Relaxed point defects in TaW7 (Im-3m)

Each is one defect in a periodic cell, named by the atoms that it adds and removes. Nearby atoms may have rearranged, and its site needn't be the most stable one. Unless it was free, the lattice is the bulk crystal's, which may come from another functional.

One interstitial H atom (HTa4W28), relaxed in r2SCAN with the lattice free:
33
Lattice="-6.3752 0.0008 6.3717 0 6.3762 -6.3709 -6.3752 -0.0008 -6.3717" pbc="T T T"
W -6.372 6.373 -9.559
W -7.966 4.779 -7.966
W -4.782 4.781 -7.966
W -6.382 3.188 -6.369
W -3.186 3.194 -6.366
W -9.562 6.368 -6.365
Ta -6.366 6.37 -6.367
W -3.186 6.374 -6.378
Ta -0.006 6.37 -6.367
W -7.964 1.592 -4.786
W -4.782 1.591 -4.778
W -11.159 4.787 -4.786
W -7.964 4.787 -4.786
W -4.783 4.772 -4.785
W -1.59 4.772 -4.785
Ta -9.562 3.23 -3.21
W -6.371 3.189 -3.189
Ta -3.186 3.18 -3.189
W -0.001 3.189 -3.189
W -3.186 6.32 -3.22
W -6.376 6.374 -3.188
H -9.562 1.553 -2.354
W -11.207 1.599 -1.573
W -7.916 1.599 -1.573
W -4.777 1.591 -1.592
W -1.596 1.591 -1.592
W -7.966 4.782 -1.595
W -4.782 4.78 -1.594
W -6.366 3.188 0.003
W -3.186 3.188 -0.005
W -7.966 1.592 1.593
W -4.784 1.593 1.585
W -9.562 0.003 3.181

One interstitial C atom (CTa8W56), relaxed in r2SCAN with the lattice free:
65
Lattice="6.3614 6.3614 -6.4185 6.3614 6.3614 6.4186 6.3614 -6.3614 6.4185" pbc="T T T"
Ta 6.366 6.358 -6.404
W 7.924 4.741 -4.768
W 9.544 6.358 -3.158
W 4.764 4.754 -1.609
W 7.941 4.755 -1.61
W 9.544 6.358 -0.061
Ta 6.36 -0.003 0.014
W 3.183 3.177 0.019
W 6.353 3.166 -0.009
W 9.544 3.163 -0.021
W 3.183 -0.003 0.331
W 7.927 4.739 1.548
W 11.161 4.739 1.548
W 11.161 7.978 1.548
W 7.957 1.584 1.6
W 11.131 1.584 1.6
W 4.77 4.771 1.6
W 4.802 -1.62 1.651
W 4.802 1.614 1.651
W 14.286 1.614 1.651
W 9.544 6.358 2.869
W 6.378 -0.003 3.22
W 9.544 -0.003 3.205
W 12.71 -0.003 3.22
W 6.375 3.188 3.209
Ta 9.544 3.181 3.185
W 12.713 3.188 3.209
Ta 15.905 3.192 3.221
W 6.364 6.358 3.18
W 12.724 6.358 3.18
Ta 9.544 9.536 3.185
W 12.713 9.529 3.209
Ta 15.905 9.524 3.221
W 4.785 -1.606 4.809
W 7.963 -1.607 4.81
W 4.785 1.6 4.809
W 7.963 1.601 4.81
W 11.125 1.601 4.81
W 14.303 1.6 4.809
W 4.786 4.777 4.808
W 7.978 4.792 4.809
W 11.11 4.792 4.809
W 14.301 4.777 4.808
C 9.544 6.358 4.809
W 7.978 7.924 4.809
W 11.11 7.924 4.809
W 14.301 7.939 4.808
W 6.374 -3.195 6.409
Ta 6.378 -0.003 6.397
W 9.544 -0.003 6.412
Ta 12.71 -0.003 6.397
W 6.374 3.189 6.409
W 9.544 3.178 6.438
W 12.714 3.189 6.409
W 15.905 3.192 6.398
W 15.905 6.358 6.413
W 7.956 -1.591 8.018
W 7.956 1.584 8.018
W 11.131 1.584 8.018
W 14.288 1.616 7.967
W 14.318 4.771 8.018
W 17.492 4.771 8.018
W 9.544 -0.003 9.624
W 12.736 3.167 9.627
W 11.148 1.578 11.227

One interstitial B atom (BTa8W56), relaxed in r2SCAN with the lattice free:
65
Lattice="6.3651 6.3652 -6.4191 6.3652 6.3651 6.4191 6.3652 -6.3652 6.4191" pbc="T T T"
Ta 6.375 6.362 -6.405
W 7.923 4.738 -4.761
W 9.55 6.362 -3.153
W 4.765 4.758 -1.609
W 7.945 4.757 -1.61
W 9.55 6.362 -0.066
Ta 6.359 -0.003 0.014
W 3.184 3.176 0.018
W 6.358 3.169 -0.008
W 9.55 3.162 -0.022
W 3.184 -0.003 0.377
W 7.926 4.736 1.541
W 11.173 4.736 1.541
W 11.173 7.988 1.541
W 7.963 1.584 1.6
W 11.136 1.584 1.6
W 4.811 -1.627 1.658
W 4.811 1.621 1.658
W 14.288 1.621 1.658
W 9.55 6.362 2.823
W 6.384 -0.003 3.221
W 9.55 -0.003 3.204
W 12.715 -0.003 3.221
W 6.377 3.189 3.208
Ta 9.55 3.187 3.186
W 12.722 3.189 3.208
Ta 15.915 3.197 3.223
W 6.371 6.362 3.182
W 12.728 6.362 3.182
Ta 9.55 9.537 3.186
W 12.722 9.535 3.208
Ta 15.915 9.526 3.223
W 4.789 -1.608 4.809
W 7.969 -1.607 4.81
W 4.789 1.602 4.809
W 7.969 1.601 4.81
W 11.13 1.601 4.81
W 14.31 1.602 4.809
W 4.788 4.782 4.809
W 7.976 4.789 4.809
W 11.123 4.789 4.809
W 14.311 4.782 4.809
B 9.55 6.362 4.809
W 7.976 7.935 4.809
W 11.123 7.935 4.809
W 14.311 7.942 4.809
W 6.376 -3.196 6.411
Ta 6.385 -0.003 6.396
W 9.55 -0.003 6.412
Ta 12.714 -0.003 6.396
W 6.376 3.189 6.411
W 9.55 3.183 6.437
W 12.723 3.189 6.411
W 15.915 3.197 6.397
W 15.915 6.362 6.414
W 7.962 -1.591 8.019
W 11.137 -1.591 8.019
W 7.962 1.584 8.019
W 11.137 1.584 8.019
W 14.291 1.623 7.96
W 14.328 4.775 8.019
W 17.502 4.775 8.019
W 9.55 -0.003 9.625
W 12.742 3.17 9.627
W 11.153 1.577 11.228

One interstitial Cl atom (ClTa8W56), relaxed in r2SCAN with the lattice free:
65
Lattice="6.4276 6.3636 -6.4121 6.4276 6.3735 6.4221 6.4276 -6.3636 6.4121" pbc="T T T"
W 8.011 4.763 -4.785
W 9.643 6.387 -3.169
W 5.207 1.717 -1.614
W 8.044 4.791 -1.618
W 9.643 6.385 -0.074
Ta 6.474 -0.01 0.022
Ta 12.813 -0.01 0.022
W 6.486 3.222 0.023
W 9.643 3.183 -0.021
W 12.801 3.222 0.023
W 3.216 -0.073 0.305
W 8.004 4.756 1.544
W 11.282 4.756 1.544
W 4.848 -1.601 1.627
W 4.857 1.618 1.63
W 8.052 1.595 1.608
W 11.234 1.595 1.608
W 14.429 1.618 1.63
W 11.285 7.983 1.553
W 9.643 6.25 2.838
W 6.442 0.018 3.209
W 9.643 0.002 3.205
W 12.844 0.018 3.209
W 6.437 3.203 3.21
Ta 9.643 3.189 3.198
W 12.85 3.203 3.21
W 12.897 6.366 3.168
Ta 9.643 9.553 3.199
W 12.912 9.596 3.165
W 7.652 -4.647 4.798
W 4.815 -1.573 4.794
W 8.037 -1.576 4.801
W 11.25 -1.576 4.801
W 4.831 1.613 4.799
W 8.047 1.607 4.802
W 11.24 1.607 4.802
W 14.456 1.613 4.799
W 8.013 4.782 4.802
W 11.273 4.782 4.802
W 14.474 4.784 4.802
Cl 9.643 7.264 4.757
W 14.529 7.961 4.809
W 17.613 7.961 4.809
W 9.643 -3.146 6.441
Ta 6.444 0.022 6.386
W 9.643 0.014 6.392
Ta 12.842 0.022 6.386
W 6.437 3.204 6.394
W 9.643 3.198 6.397
W 12.85 3.204 6.394
W 16.071 3.201 6.401
W 16.071 6.37 6.422
W 8.048 -1.584 7.999
W 11.239 -1.584 7.999
W 8.053 1.602 7.995
W 11.234 1.602 7.995
W 14.429 1.619 7.965
W 14.478 4.779 8.023
W 17.664 4.779 8.023
Ta 9.643 -3.166 9.621
W 9.643 0.007 9.604
W 12.817 0.002 9.58
Ta 9.643 3.2 9.611
W 12.802 3.233 9.577
W 11.24 -1.58 11.214

One interstitial F atom (FTa8W56), relaxed in r2SCAN with the lattice free:
65
Lattice="6.3913 6.3861 -6.3893 6.3913 6.3779 6.381 6.3913 -6.3778 -6.381" pbc="T T T"
W 11.185 -1.581 -11.168
Ta 9.594 -3.149 -9.575
W 9.594 -0.005 -9.579
W 7.991 -4.777 -7.975
W 7.994 -1.586 -7.981
W 7.993 1.6 -7.981
W 11.195 1.6 -7.981
W 11.43 4.759 -7.911
W 6.401 -3.18 -6.391
W 9.594 -3.175 -6.388
Ta 6.402 0.007 -6.393
W 9.594 0.005 -6.388
W 12.82 3.193 -6.374
W 15.985 3.208 -6.4
W 9.594 3.177 -6.331
W 9.594 6.411 -6.337
W 8.004 -1.588 -4.794
W 11.184 -1.588 -4.794
W 7.996 1.604 -4.791
W 11.192 1.604 -4.791
W 14.379 1.628 -4.81
W 7.996 4.796 -4.782
W 11.192 4.796 -4.782
W 14.395 4.797 -4.787
Ta 15.985 9.425 -3.274
W 6.414 -3.196 -3.206
W 6.407 0.011 -3.202
W 9.594 0.009 -3.2
W 12.781 0.011 -3.202
W 6.398 3.201 -3.193
Ta 9.594 3.199 -3.191
W 12.79 3.201 -3.193
W 6.398 6.385 -3.192
W 9.594 6.381 -3.197
W 12.79 6.385 -3.192
F 3.203 -1.538 -2.328
W 8.029 -1.584 -1.598
W 11.159 -1.584 -1.598
W 4.806 1.601 -1.594
W 8 1.605 -1.607
W 11.187 1.605 -1.607
W 4.803 4.792 -1.6
W 7.998 4.793 -1.608
W 11.19 4.793 -1.608
W 8.001 7.982 -1.612
W 11.187 7.982 -1.612
W 14.149 11.137 -1.53
Ta 6.429 0.018 0.018
W 9.594 0.003 -0.007
Ta 12.759 0.018 0.018
W 6.396 3.198 -0.01
W 9.594 3.196 -0.019
Ta 6.395 6.385 -0.012
W 9.594 6.385 -0.032
W 12.759 9.571 0.007
W 7.979 4.789 1.542
W 11.209 4.789 1.542
W 1.608 1.6 1.592
W 4.797 1.6 1.592
W 7.987 1.58 1.577
W 11.201 1.58 1.577
W 11.2 8.005 1.571
W 9.594 6.599 3.06
Ta 3.203 3.19 3.182
W 6.382 3.182 3.175

One interstitial O atom (OTa8W56), relaxed in r2SCAN with the lattice free:
65
Lattice="6.4187 6.3699 -6.3689 6.4187 6.3565 6.3555 6.4187 -6.3564 -6.3555" pbc="T T T"
W 9.635 0.029 -9.55
W 11.248 1.605 -7.961
W 11.553 4.741 -7.97
W 9.635 0.002 -6.384
W 12.893 3.174 -6.361
W 9.635 3.139 -6.322
W 4.815 -4.75 -4.768
W 4.84 -1.578 -4.795
W 8.043 -1.584 -4.791
W 11.227 -1.584 -4.791
W 8.039 1.608 -4.793
W 11.231 1.608 -4.793
W 8.02 4.774 -4.795
W 11.25 4.774 -4.795
W 14.461 4.785 -4.777
W 17.646 4.785 -4.777
Ta 3.216 -3.154 -3.179
W 6.469 -3.199 -3.211
W 6.457 0.013 -3.201
W 9.635 0.011 -3.198
W 12.813 0.013 -3.201
W 6.428 3.19 -3.197
Ta 9.635 3.196 -3.188
W 12.842 3.19 -3.197
W 6.426 6.366 -3.197
W 9.635 6.36 -3.21
W 12.844 6.366 -3.197
O 3.216 -1.399 -1.767
W 8.087 -1.582 -1.594
W 11.183 -1.582 -1.594
W 4.842 1.605 -1.606
W 8.042 1.606 -1.604
W 11.228 1.606 -1.604
W 14.428 1.605 -1.606
W 4.82 4.779 -1.611
W 8.031 4.78 -1.61
W 11.239 4.78 -1.61
W 14.45 4.779 -1.611
W 8.043 7.949 -1.616
W 11.227 7.949 -1.616
W 14.441 7.962 -1.605
W 14.136 11.097 -1.615
W 3.216 0.012 -0.007
Ta 6.463 0.021 0.01
W 9.635 0.016 0
Ta 12.807 0.021 0.01
W 3.216 3.18 -0.028
W 6.425 3.189 -0.022
W 9.635 3.191 -0.005
W 12.845 3.189 -0.022
Ta 6.423 6.365 -0.022
W 9.635 6.363 -0.023
Ta 12.847 6.365 -0.022
W 9.635 9.545 -0.02
W 12.796 9.53 -0.006
W 1.62 1.581 1.563
W 4.813 1.581 1.563
W 8.036 1.606 1.588
W 8.012 4.778 1.561
W 8.029 7.955 1.572
W 11.241 7.955 1.572
W 6.383 3.157 3.145
W 9.635 6.412 3.113
Ta 3.216 3.168 3.151
Ta 9.635 9.55 3.162
